Relaxed structures: Cm ScAl3N4(010) [wurtzite (11-20)] on C2/m NiPS3(001)

1 cell of ScAl3N4(010) on 1 of NiPS3(001), with [001] along [100]; the film is strained by +3.7% and −0.7% in the plane and −0.9% along its normal. The learned potential PET-MAD placed the film on the substrate, for up to three pairs of terminations. DFT then relaxed up to 6 Å on each side of the interface, with the rest of the substrate held and the rest of the film rigid, and the same atoms of each slab alone.

The strained slab of Cm ScAl3N4(010) [wurtzite (11-20)] alone (36 Al, 48 N and 12 Sc atoms), relaxed in r2SCAN+rVV10:
96
Lattice="5.8008 0 0 0 10.0412 0 0 0 32" pbc="T T F"
Sc 4.275 0.049 7.076
N 0.321 5.697 7.158
N 0.392 0.544 7.438
N 4.429 3.064 7.454
Al 4.575 4.868 7.538
N 4.358 8.167 7.466
Al 0.195 7.446 7.578
Al 0.269 2.315 7.692
N 3.193 0.604 8.735
Sc 1.483 5.088 8.713
Al 1.443 9.969 8.848
Al 3.325 2.472 8.867
N 1.467 3.001 8.925
N 3.505 5.575 8.879
Al 3.389 7.49 8.883
N 1.464 8.001 8.884
Sc 4.37 0.029 10.34
N 0.359 5.598 10.383
N 0.616 0.502 10.486
Al 0.533 2.409 10.527
N 4.395 2.961 10.475
Al 4.399 4.944 10.469
Al 0.441 7.487 10.489
N 4.36 7.985 10.488
N 3.28 0.562 11.998
Al 3.379 2.449 12.047
Sc 1.476 5.046 12.001
N 3.516 5.514 12.041
Al 3.438 7.425 12.046
N 1.508 7.972 12.038
Al 1.517 9.951 12.036
N 1.494 2.959 12.063
N 0.625 0.476 13.618
Al 0.541 2.392 13.617
N 4.418 2.962 13.618
Al 4.413 4.943 13.618
N 0.362 5.601 13.619
Al 0.486 7.479 13.618
N 4.386 7.95 13.618
Sc 4.384 10.038 13.618
N 3.263 0.581 15.206
Al 3.387 2.458 15.205
N 1.485 2.929 15.205
Sc 1.484 5.018 15.206
N 3.525 5.497 15.205
Al 3.441 7.412 15.204
N 1.517 7.983 15.205
Al 1.512 9.963 15.205
N 0.625 0.476 16.792
Al 0.541 2.392 16.792
N 4.418 2.962 16.793
Al 4.413 4.943 16.793
N 0.362 5.601 16.794
Al 0.486 7.479 16.792
N 4.386 7.95 16.792
Sc 4.384 10.038 16.793
N 3.263 0.581 18.381
Al 3.387 2.458 18.379
N 1.485 2.929 18.379
Sc 1.484 5.018 18.38
N 3.525 5.497 18.38
Al 3.441 7.412 18.379
N 1.517 7.983 18.38
Al 1.512 9.963 18.38
N 0.625 0.476 19.967
Al 0.541 2.392 19.966
N 4.418 2.962 19.967
Al 4.413 4.943 19.967
N 0.362 5.601 19.968
Al 0.486 7.479 19.966
N 4.386 7.95 19.966
Sc 4.384 10.038 19.967
Al 3.358 2.462 21.508
N 1.467 2.947 21.517
N 3.506 5.507 21.531
Al 3.429 7.42 21.493
N 1.501 7.982 21.534
Al 1.514 9.967 21.532
N 3.277 0.573 21.602
Sc 1.458 5.031 21.612
N 0.622 0.542 23.129
Al 0.5 2.464 23.131
N 4.374 2.97 23.124
Al 0.442 7.481 23.13
N 4.382 8.001 23.086
Al 4.352 4.943 23.162
N 0.316 5.608 23.248
Sc 4.391 0.055 23.272
Al 3.2 7.325 24.334
Al 3.102 2.409 24.43
Al 1.695 9.868 24.453
N 1.465 3.137 24.553
N 3.341 5.556 24.604
N 1.546 8.058 24.555
N 3.238 0.658 24.826
Sc 1.41 5.076 24.913
